Relaxed crystal structures

CuScS2 (Pnma), relaxed in r2SCAN+rVV10:
{"group": "Pnma", "cell": {"a": 12.666, "b": 3.743, "c": 6.057}, "sites": [["Sc", "4c", 0.1329, 0.25, -0.0077], ["Cu", "4c", 0.9495, 0.25, 0.3822], ["S", "4c", 0.7872, 0.25, 0.2289], ["S", "4c", 0.9581, 0.25, 0.7638]]}

LiIrS2 (R-3m), relaxed in r2SCAN+rVV10:
{"group": "R-3m", "cell": {"a": 3.592, "c": 17.026}, "sites": [["Li", "3a", 0, 0, 0], ["Ir", "3b", 0, 0, 0.5], ["S", "6c", 0, 0, 0.2368]]}

LiIrS2 (Fd-3m), relaxed in r2SCAN:
{"group": "Fd-3m", "origin": 2, "cell": {"a": 10.128}, "sites": [["Li", "16c", 0, 0, 0], ["Ir", "16d", 0.5, 0.5, 0.5], ["S", "32e", 0.2644, 0.2644, 0.2644]]}

LiIrS2 (Pnma), relaxed in r2SCAN:
{"group": "Pnma", "cell": {"a": 11.176, "b": 3.609, "c": 5.985}, "sites": [["Ir", "4c", 0.1375, 0.25, 0.0632], ["Li", "4c", 0.8871, 0.25, 0.4008], ["S", "4c", 0.7445, 0.25, 0.0827], ["S", "4c", 0.981, 0.25, 0.7899]]}

NaIrS2 (Fd-3m), relaxed in r2SCAN+rVV10:
{"group": "Fd-3m", "origin": 2, "cell": {"a": 10.328}, "sites": [["Na", "16c", 0, 0, 0], ["Ir", "16d", 0.5, 0.5, 0.5], ["S", "32e", 0.2687, 0.2687, 0.2687]]}

NaIrS2 (P63/mmc), relaxed in r2SCAN+rVV10:
{"group": "P6_3/mmc", "cell": {"a": 3.615, "c": 12.726}, "sites": [["Ir", "2a", 0, 0, 0], ["Na", "2b", 0, 0, 0.25], ["S", "4f", "1/3", "2/3", 0.0924]]}
